Relaxed surfaces of ScHfN2 (R-3m)

Miller indices refer to the conventional cell with roughly a = 3.2 Å, c = 15.6 Å. A slab's termination, or an adsorbate's site, needn't be the most stable one. Unless it was free, the lattice is the bulk crystal's, which may come from another functional.

A (10-14) slab (4 Hf, 8 N and 4 Sc atoms), relaxed in r2SCAN:
16
Lattice="3.1881 0 0 0 6.3798 0 0 0 21.7945" pbc="T T F"
N 0 3.245 7.505
N 0 6.347 7.523
Sc 1.594 1.61 7.588
Hf 1.594 4.784 7.631
N 1.594 1.602 9.719
N 1.594 4.798 9.701
Hf 0 0.037 9.818
Sc 0 3.164 9.811
Hf 1.594 1.563 11.977
Sc 1.594 4.816 11.983
N 0 3.182 12.093
N 0 6.378 12.075
Hf 0 3.196 14.163
Sc 0 6.371 14.207
N 1.594 1.633 14.272
N 1.594 4.735 14.29

A (10-14) slab with H added as an adsorbate (1 H, 8 Hf, 16 N and 8 Sc atoms), relaxed in r2SCAN with the first 16 atoms held:
33
Lattice="6.3762 0 0 0 6.3798 0 0 0 21.7945" pbc="T T F"
Sc 1.594 1.61 6.338
Sc 4.782 1.61 6.338
N 0 3.245 6.255
N 3.188 3.245 6.255
N 0 6.347 6.273
N 3.188 6.347 6.273
Hf 1.594 4.784 6.381
Hf 4.782 4.784 6.381
N 1.594 1.602 8.469
N 4.782 1.602 8.469
N 1.594 4.798 8.451
N 4.782 4.798 8.451
Hf 0 0.037 8.568
Hf 3.188 0.037 8.568
Sc 0 3.164 8.561
Sc 3.188 3.164 8.561
N 0 0.006 10.832
N 3.188 0.008 10.81
Hf 1.571 1.593 10.752
Hf 4.805 1.593 10.752
N 0 3.175 10.803
Sc 1.569 4.789 10.761
Sc 4.807 4.789 10.761
N 3.188 3.184 10.851
Hf 3.188 3.202 12.935
Sc 3.188 6.37 12.95
N 1.604 1.627 12.987
N 4.772 1.627 12.987
N 1.604 4.745 13.011
N 4.773 4.745 13.011
Sc 0 6.377 12.984
Hf 0 3.204 13.185
H 0 3.148 15.075

A (10-14) slab with H added as an adsorbate (1 H, 8 Hf, 16 N and 8 Sc atoms), relaxed in r2SCAN with the first 16 atoms held:
33
Lattice="6.3762 0 0 0 6.3798 0 0 0 21.7945" pbc="T T F"
Sc 1.594 1.61 6.338
Sc 4.782 1.61 6.338
N 0 3.245 6.255
N 3.188 3.245 6.255
N 0 6.347 6.273
N 3.188 6.347 6.273
Hf 1.594 4.784 6.381
Hf 4.782 4.784 6.381
N 1.594 1.602 8.469
N 4.782 1.602 8.469
N 1.594 4.798 8.451
N 4.782 4.798 8.451
Hf 0 0.037 8.568
Hf 3.188 0.037 8.568
Sc 0 3.164 8.561
Sc 3.188 3.164 8.561
N 0.007 0.003 10.802
N 3.181 0.003 10.802
Hf 1.594 1.598 10.755
Hf 4.782 1.588 10.753
Sc 1.594 4.78 10.766
Sc 4.782 4.794 10.759
N 3.189 3.177 10.889
N 6.375 3.177 10.889
N 4.782 1.533 12.89
N 4.782 4.823 12.896
Sc 3.196 6.368 12.937
Sc 6.368 6.368 12.937
N 1.594 1.648 13.043
Hf 3.237 3.198 13.074
Hf 6.328 3.198 13.074
N 1.594 4.714 13.074
H 4.782 3.169 14.643

A (10-14) slab with S added as an adsorbate (8 Hf, 16 N, 1 S and 8 Sc atoms), relaxed in r2SCAN with the first 16 atoms held:
33
Lattice="6.3762 0 0 0 6.3798 0 0 0 21.7945" pbc="T T F"
Sc 1.594 1.61 6.338
Sc 4.782 1.61 6.338
N 0 3.245 6.255
N 3.188 3.245 6.255
N 0 6.347 6.273
N 3.188 6.347 6.273
Hf 1.594 4.784 6.381
Hf 4.782 4.784 6.381
N 1.594 1.602 8.469
N 4.782 1.602 8.469
N 1.594 4.798 8.451
N 4.782 4.798 8.451
Hf 0 0.037 8.568
Hf 3.188 0.037 8.568
Sc 0 3.164 8.561
Sc 3.188 3.164 8.561
N 3.202 0.015 10.797
N 6.362 0.015 10.798
Hf 1.594 1.618 10.778
Hf 4.782 1.617 10.792
Sc 1.594 4.775 10.771
Sc 4.782 4.763 10.798
N 3.19 3.173 10.865
N 6.375 3.173 10.864
N 1.594 1.511 12.856
N 1.594 4.848 12.853
N 4.782 1.662 13.035
Sc 0.025 6.365 12.967
Sc 3.164 6.365 12.967
N 4.782 4.712 13.079
Hf 0.047 3.203 13.219
Hf 3.139 3.204 13.217
S 1.59 3.173 15.227

A (10-14) slab with S added as an adsorbate (8 Hf, 16 N, 1 S and 8 Sc atoms), relaxed in r2SCAN with the first 16 atoms held:
33
Lattice="6.3762 0 0 0 6.3798 0 0 0 21.7945" pbc="T T F"
Sc 1.594 1.61 6.338
Sc 4.782 1.61 6.338
N 0 3.245 6.255
N 3.188 3.245 6.255
N 0 6.347 6.273
N 3.188 6.347 6.273
Hf 1.594 4.784 6.381
Hf 4.782 4.784 6.381
N 1.594 1.602 8.469
N 4.782 1.602 8.469
N 1.594 4.798 8.451
N 4.782 4.798 8.451
Hf 0 0.037 8.568
Hf 3.188 0.037 8.568
Sc 0 3.164 8.561
Sc 3.188 3.164 8.561
N 0 0.028 10.843
N 3.188 0.013 10.801
Hf 1.565 1.594 10.776
Hf 4.811 1.594 10.776
N 0 3.178 10.843
N 3.188 3.203 10.84
Sc 1.554 4.807 10.797
Sc 4.822 4.807 10.797
N 1.696 1.63 12.876
N 4.68 1.63 12.876
Hf 3.188 3.204 12.946
Sc 3.188 0.011 12.976
N 1.59 4.748 13.068
N 4.787 4.748 13.068
Sc 0 0.103 13.274
Hf 0 3.192 13.264
S 0 1.84 15.268
